Relaxed structures from a DFT study of one H2O molecule in amorphous Ga2O3

They can include metastable forms, forms that only their symmetry keeps from distorting, and reference structures, such as a clean host or a free molecule. Many lattices were held, and may come from another functional. Learned potentials proposed many of the starting structures, and made any amorphous part.

A cell of the film with one added H2O (42 Ga, 2 H and 64 O atoms), relaxed in r2SCAN+rVV10:
108
Lattice="10.5724 -0.0735 -0.2664 -0.0715 10.5993 0.0797 -0.2648 0.0757 10.5738" pbc="T T T"
O 10.179 0.314 0.13
Ga 7.884 7.131 0.185
Ga 1.046 9.78 0.217
O 2.308 5.381 0.344
O 9.307 5.899 0.358
O 6.778 2.884 0.529
O 4.292 7.117 0.523
O 8.421 8.812 0.572
O 4.984 9.815 0.628
Ga 0.825 6.541 0.848
Ga 3.181 1.496 0.882
O 9.382 2.668 0.933
O 2.127 2.973 0.982
Ga 6.117 4.525 1.064
O 6.655 6.383 1.32
O 2.163 0.029 1.461
Ga 7.833 1.642 1.489
O 0.797 8.311 1.512
Ga 9.502 4.404 1.575
H -0.009 2.148 2.013
O 4.566 4.061 1.997
H 1.152 1.031 2.17
Ga 2.466 4.401 2.185
O 0.564 5.192 2.204
Ga 9.319 9.231 2.185
O 4.355 1.333 2.327
Ga 4.349 7.099 2.327
Ga 4.717 10.156 2.398
O 7.87 4.569 2.483
O 8.529 0.286 2.553
O 0.645 1.749 2.652
O 2.912 6.138 2.821
O 3.669 8.743 2.916
O 8.913 7.58 3.007
Ga 7.426 6.378 3.083
Ga 1.817 9.155 3.069
O 6.923 2.097 3.275
Ga 5.076 2.814 3.329
O 6.125 9.781 3.547
O 0.11 9.895 3.608
O 5.712 6.977 3.65
Ga 10.224 1.008 3.875
O 9.575 2.986 3.88
O 2.243 3.997 4.083
Ga 7.314 0.477 4.224
Ga 7.842 3.708 4.252
O 5.92 4.271 4.313
O 1.283 7.744 4.343
Ga 10.019 6.922 4.445
Ga 2.121 5.944 4.488
O 8.257 5.827 4.714
Ga 5.745 8.434 4.75
O 2.445 10.106 4.824
O 4.52 2.043 4.94
O 8.93 0.386 5.111
Ga 0.571 3.623 5.061
O 1.125 1.756 5.209
O 0.443 5.509 5.199
Ga 2.929 1.218 5.306
Ga 5.016 4.97 5.718
O 3.547 6.088 5.701
Ga 1.103 9.163 5.756
O 6.372 0.435 5.913
O 9.897 8.175 5.88
O 7.259 8.394 5.915
O 7.599 3.062 6.018
O 4.688 8.768 6.193
Ga 5.935 2.189 6.376
Ga 7.88 6.658 6.364
Ga 9.132 9.773 6.575
O 6.129 6.064 6.769
O 0.047 3.213 6.913
Ga 3.6 7.487 6.907
O 4.936 3.696 7.044
O 1.871 8.067 7.065
O 0.364 10.438 7.053
O 2.862 1.59 7.167
O 9.107 5.533 7.19
Ga 6.186 9.586 7.199
Ga 8.916 3.522 7.283
Ga 0.968 1.612 7.377
O 7.906 9.839 7.97
O 5.767 1.768 8.292
Ga 3.874 2.702 8.302
O 8.745 1.94 8.476
Ga 6.295 5.489 8.51
O 3.989 7.089 8.625
Ga 0.929 8.245 8.614
O 7.604 4.188 8.708
O 2.887 4.228 8.77
O 5.173 9.584 8.751
Ga 9.326 5.673 9.024
O 7.501 6.884 8.964
O 10.191 9.219 9.094
O 1.073 1.924 9.269
Ga 7.144 2.507 9.351
O 10.239 4.035 9.453
O 0.346 6.738 9.497
O 2.195 9.116 9.721
Ga 8.556 10.072 9.703
Ga 5.375 0.475 9.778
Ga 3.545 5.755 9.85
O 3.911 1.657 9.929
Ga 9.984 2.101 9.856
Ga 1.476 3.839 9.852
O 5.225 4.941 9.883
Ga 3.978 8.623 9.917
O 7.199 0.725 10.347

A cell of the film with one added H2O (42 Ga, 2 H and 64 O atoms), relaxed in r2SCAN+rVV10:
108
Lattice="10.8841 0.0371 -0.0836 0.0385 10.5013 -0.0126 -0.0799 -0.0118 10.5327" pbc="T T T"
O 9.63 4.841 -0.071
O 10.197 7.476 0.02
O 5.491 2.479 0.05
O 3.312 4.287 0.091
O 6.52 5.375 0.234
O 1.928 6.907 0.159
O 8.645 9.42 0.232
Ga 5.784 0.518 0.302
Ga 6.035 7.24 0.754
O 2.194 1.988 0.989
O 5.745 9.284 1.087
Ga 6.191 3.814 1.167
Ga 10.403 8.915 1.26
O 0.639 10.382 1.282
Ga 3.158 7.33 1.45
Ga 8.651 1.72 1.484
O 7.954 3.452 1.621
O 0.697 4.856 1.625
O 7.157 0.753 1.66
Ga 2.478 4.151 1.742
Ga 9.735 4.237 1.73
O 7.629 7.451 1.801
Ga 2.406 0.407 2.002
Ga 7.531 9.384 1.962
O 10.216 2.418 2.247
O 3.014 9.068 2.167
O 4.792 3.976 2.36
O 4.943 7.219 2.474
O 4.22 0.776 2.566
O 0.697 7.912 2.594
O 2.801 5.855 2.659
O 9.263 9.51 2.723
Ga 4.785 9.349 2.756
O 9.644 5.602 3.044
Ga 0.667 6.136 3.069
Ga 8.038 6.52 3.315
Ga 4.311 2.424 3.45
O 2.581 3.226 3.376
Ga 4.726 5.616 3.4
O 6.694 5.271 3.63
O 6.38 9.393 3.649
O 1.534 0.414 3.703
Ga 0.276 1.803 3.835
Ga 1.569 9.003 3.91
O 6.18 2.336 4.007
Ga 9.461 9.507 4.532
O 0.5 3.414 4.706
Ga 7.014 3.814 4.767
O 3.132 8.6 4.782
O 10.04 0.846 4.857
Ga 2.236 4.312 4.926
O 1.24 5.949 4.854
O 8.102 7.543 4.872
O 8.669 3.115 5.101
O 4.129 4.974 5.068
O 0.1 8.568 5.087
O 4.012 1.875 5.272
Ga 5.711 1.131 5.374
Ga 6.756 8.821 5.42
Ga 10.072 4.138 5.689
O 8.126 10.078 5.656
H 0.037 0.435 6.029
O 9.661 5.9 6.016
O 5.406 9.978 6.02
Ga 8.616 1.382 6.062
Ga 0.286 6.983 6.102
O 6.737 4.853 6.34
Ga 3.714 9.331 6.296
O 6.861 1.881 6.572
Ga 7.869 6.388 6.577
O 2.387 3.762 6.679
Ga 4.897 4.799 6.788
O 6.357 7.559 6.79
O 0.507 0.228 6.907
H 1.513 0.349 6.872
Ga 3.387 2.198 6.998
O 2.944 0.334 7.13
O 10.45 3.576 7.374
O 0.941 7.732 7.589
O 4.891 3.139 7.726
O 9.106 1.253 7.836
O 4.358 5.933 8.12
O 3.888 8.681 8.062
Ga 0.176 9.281 8.071
Ga 6.424 2.282 8.35
Ga 1.261 3.59 8.271
O 9.247 9.127 8.266
O 8.436 6.313 8.401
Ga 5.32 7.549 8.406
O 2.559 2.261 8.697
Ga 9.526 2.776 8.826
O 7.758 3.42 8.938
O 1.336 5.305 8.891
Ga 3.013 10.123 8.901
Ga 8.447 0.103 9.224
O 6.641 0.595 9.172
O 1.215 10.178 9.341
Ga 8.584 7.88 9.523
Ga 3.056 5.879 9.556
O 6.683 7.833 9.606
O 0.296 2.805 9.74
Ga 7.89 5.1 9.669
O 3.905 0.451 10.213
Ga 3.519 2.416 10.252
O 9.345 1.362 10.353
Ga 0.287 5.902 10.36
O 4.269 7.122 10.443
Ga 0.533 1.167 10.509

A cell of the film with one added H2O (42 Ga, 2 H and 64 O atoms), relaxed in r2SCAN+rVV10:
108
Lattice="10.8841 0.0371 -0.0836 0.0385 10.5013 -0.0126 -0.0799 -0.0118 10.5327" pbc="T T T"
O 5.547 2.482 -0.032
O 3.348 4.297 0.1
O 9.618 5.08 0.114
O 6.498 5.3 0.141
Ga 5.837 0.504 0.173
O 2.006 6.881 0.24
O 8.706 9.349 0.223
Ga 6.07 7.129 0.653
O 2.177 1.947 0.949
O 5.76 9.303 0.981
Ga 6.199 3.797 1.176
Ga 10.397 8.949 1.281
O 0.675 10.356 1.257
Ga 8.658 1.693 1.476
Ga 3.265 7.353 1.461
O 7.161 0.713 1.623
O 7.981 3.434 1.57
O 0.743 4.847 1.661
O 7.709 7.383 1.725
Ga 2.573 4.228 1.789
Ga 9.767 4.225 1.809
Ga 7.547 9.316 1.897
Ga 2.366 0.423 2.026
O 4.993 6.953 2.156
O 3.117 9.083 2.25
O 10.212 2.386 2.275
O 4.786 3.964 2.351
O 4.191 0.924 2.525
O 0.667 7.918 2.582
Ga 4.865 9.684 2.582
O 9.244 9.52 2.733
O 2.793 5.908 2.756
O 9.691 5.592 3.117
Ga 0.734 6.139 3.113
Ga 8.072 6.521 3.312
O 2.554 3.209 3.361
Ga 4.316 2.509 3.548
Ga 4.788 5.613 3.473
O 6.333 9.165 3.515
O 6.754 5.226 3.584
O 1.513 0.402 3.712
Ga 0.227 1.772 3.923
H 5.279 7.77 3.948
Ga 1.416 9.035 3.953
O 6.193 2.346 4.068
Ga 9.385 9.555 4.575
O 0.482 3.415 4.713
O 4.854 7.229 4.66
Ga 7.035 3.838 4.801
H 3.866 7.659 4.75
O 10.029 0.811 4.916
Ga 2.217 4.275 4.938
O 1.231 5.929 4.916
O 8.044 7.546 4.87
O 4.162 4.672 5.028
O 2.796 8.459 5.001
O 10.872 8.594 5.024
O 8.683 3.143 5.147
O 4.01 1.853 5.306
Ga 6.662 8.788 5.418
Ga 5.739 1.172 5.472
O 7.936 10.173 5.534
Ga 10.08 4.202 5.694
O 5.238 9.961 5.754
Ga 8.653 1.386 6.063
O 9.661 5.956 6.062
Ga 0.301 7.028 6.137
O 6.717 4.911 6.344
Ga 3.548 9.466 6.285
Ga 7.86 6.437 6.617
O 6.902 1.897 6.663
O 2.345 3.777 6.714
Ga 4.872 4.764 6.773
O 6.483 7.705 6.949
Ga 3.294 2.188 6.993
O 2.684 0.405 7.053
O 10.458 3.615 7.378
O 1.092 7.727 7.582
O 4.85 3.118 7.74
O 9.277 1.174 7.785
O 4.295 5.98 7.999
O 3.892 8.851 8.02
O 9.27 9.054 8.218
Ga 1.245 3.621 8.307
Ga 6.393 2.328 8.426
O 8.485 6.266 8.434
Ga 5.23 7.62 8.426
O 2.507 2.261 8.738
Ga 0.193 8.714 8.749
Ga 9.553 2.715 8.754
Ga 2.907 10.274 8.806
O 1.347 5.327 8.945
O 7.829 3.387 8.956
Ga 8.536 0.064 9.145
O 6.736 0.58 9.112
O 1.103 10.242 9.259
Ga 3.093 5.887 9.525
Ga 8.53 7.856 9.477
O 6.688 7.827 9.594
Ga 7.951 5.056 9.699
O 0.228 2.89 9.799
O 3.934 0.484 10.119
O 4.295 7.206 10.225
O 10.403 7.678 10.218
O 9.368 1.297 10.348
Ga 3.526 2.417 10.264
Ga 0.351 5.88 10.446
Ga 0.514 1.208 10.519

A cell of the film with one added H2O (42 Ga, 2 H and 64 O atoms), relaxed in r2SCAN+rVV10:
108
Lattice="10.8841 0.0371 -0.0836 0.0385 10.5013 -0.0126 -0.0799 -0.0118 10.5327" pbc="T T T"
O 5.459 2.434 -0.018
O 3.33 4.302 0.114
O 9.558 5.09 0.058
O 1.933 6.915 0.164
O 6.491 5.349 0.3
O 8.668 9.341 0.254
Ga 5.719 0.447 0.359
Ga 6.028 7.246 0.805
O 2.162 2.054 0.969
O 0.773 10.301 1.026
Ga 6.174 3.749 1.178
Ga 10.389 8.992 1.227
O 5.709 9.24 1.169
Ga 3.193 7.267 1.448
Ga 8.68 1.655 1.51
O 7.957 3.389 1.583
O 0.68 4.856 1.618
O 7.139 0.741 1.655
Ga 2.447 4.092 1.74
Ga 9.701 4.234 1.749
Ga 2.485 0.37 1.808
O 7.688 7.459 1.81
Ga 7.513 9.392 2.038
O 10.245 2.431 2.231
O 2.983 9 2.159
O 4.756 3.86 2.362
O 4.237 0.732 2.529
O 4.952 7.166 2.503
O 0.589 7.917 2.535
O 2.807 5.797 2.647
O 9.316 9.738 2.688
Ga 4.73 9.287 2.928
O 9.625 5.573 3.087
Ga 0.622 6.145 3.053
Ga 8.007 6.496 3.327
O 2.496 3.173 3.4
Ga 4.733 5.536 3.37
O 1.526 0.421 3.49
Ga 4.254 2.339 3.485
O 6.687 5.198 3.561
O 6.413 9.332 3.655
Ga 0.467 1.948 3.774
Ga 1.688 9.035 3.791
O 6.102 2.33 4.147
Ga 9.737 9.802 4.477
O 3.356 8.817 4.649
O 0.487 3.571 4.704
Ga 6.976 3.821 4.792
O 1.283 6.091 4.809
O 10.241 1.049 4.927
Ga 2.227 4.411 4.931
O 8.012 7.445 4.897
O 4.117 4.953 5.037
O 0.267 8.707 5.044
O 8.643 3.149 5.118
O 3.882 1.807 5.271
Ga 6.886 8.88 5.421
O 8.287 10.125 5.546
Ga 5.622 1.255 5.615
Ga 10.023 4.221 5.682
O 9.672 5.993 6.026
Ga 0.272 7.093 6.042
O 5.538 10.003 6.046
H 0.399 1.248 6.114
Ga 8.668 1.412 6.067
O 6.655 4.853 6.343
Ga 3.841 9.341 6.316
Ga 7.81 6.382 6.569
O 6.942 1.851 6.714
O 2.434 3.913 6.711
O 1.052 1.508 6.831
Ga 4.783 4.675 6.801
O 6.384 7.625 6.834
Ga 3.093 2.119 6.947
O 3.27 0.304 7.284
O 10.328 3.756 7.415
H 1.009 0.804 7.517
O 1.023 7.733 7.528
O 4.816 2.987 7.65
O 9.254 1.204 7.821
O 3.833 8.539 8.05
Ga 1.183 3.628 8.224
O 4.394 5.843 8.158
O 9.192 9.086 8.226
O 8.361 6.276 8.41
Ga 5.318 7.486 8.393
Ga 6.331 2.251 8.461
O 2.464 2.312 8.735
Ga 0.129 8.72 8.701
Ga 9.47 2.774 8.767
O 1.335 5.313 8.913
Ga 3.007 10.03 8.899
O 7.723 3.381 9.025
O 1.122 10.275 9.019
Ga 8.462 0.083 9.19
O 6.64 0.537 9.234
Ga 8.476 7.869 9.479
Ga 3.067 5.857 9.556
O 6.627 7.82 9.644
Ga 7.842 5.087 9.706
O 0.185 2.905 9.755
O 10.35 7.681 10.146
Ga 3.487 2.447 10.217
O 3.762 0.367 10.332
Ga 0.502 1.235 10.435
O 9.355 1.291 10.365
Ga 0.301 5.889 10.37
O 4.273 7.089 10.459
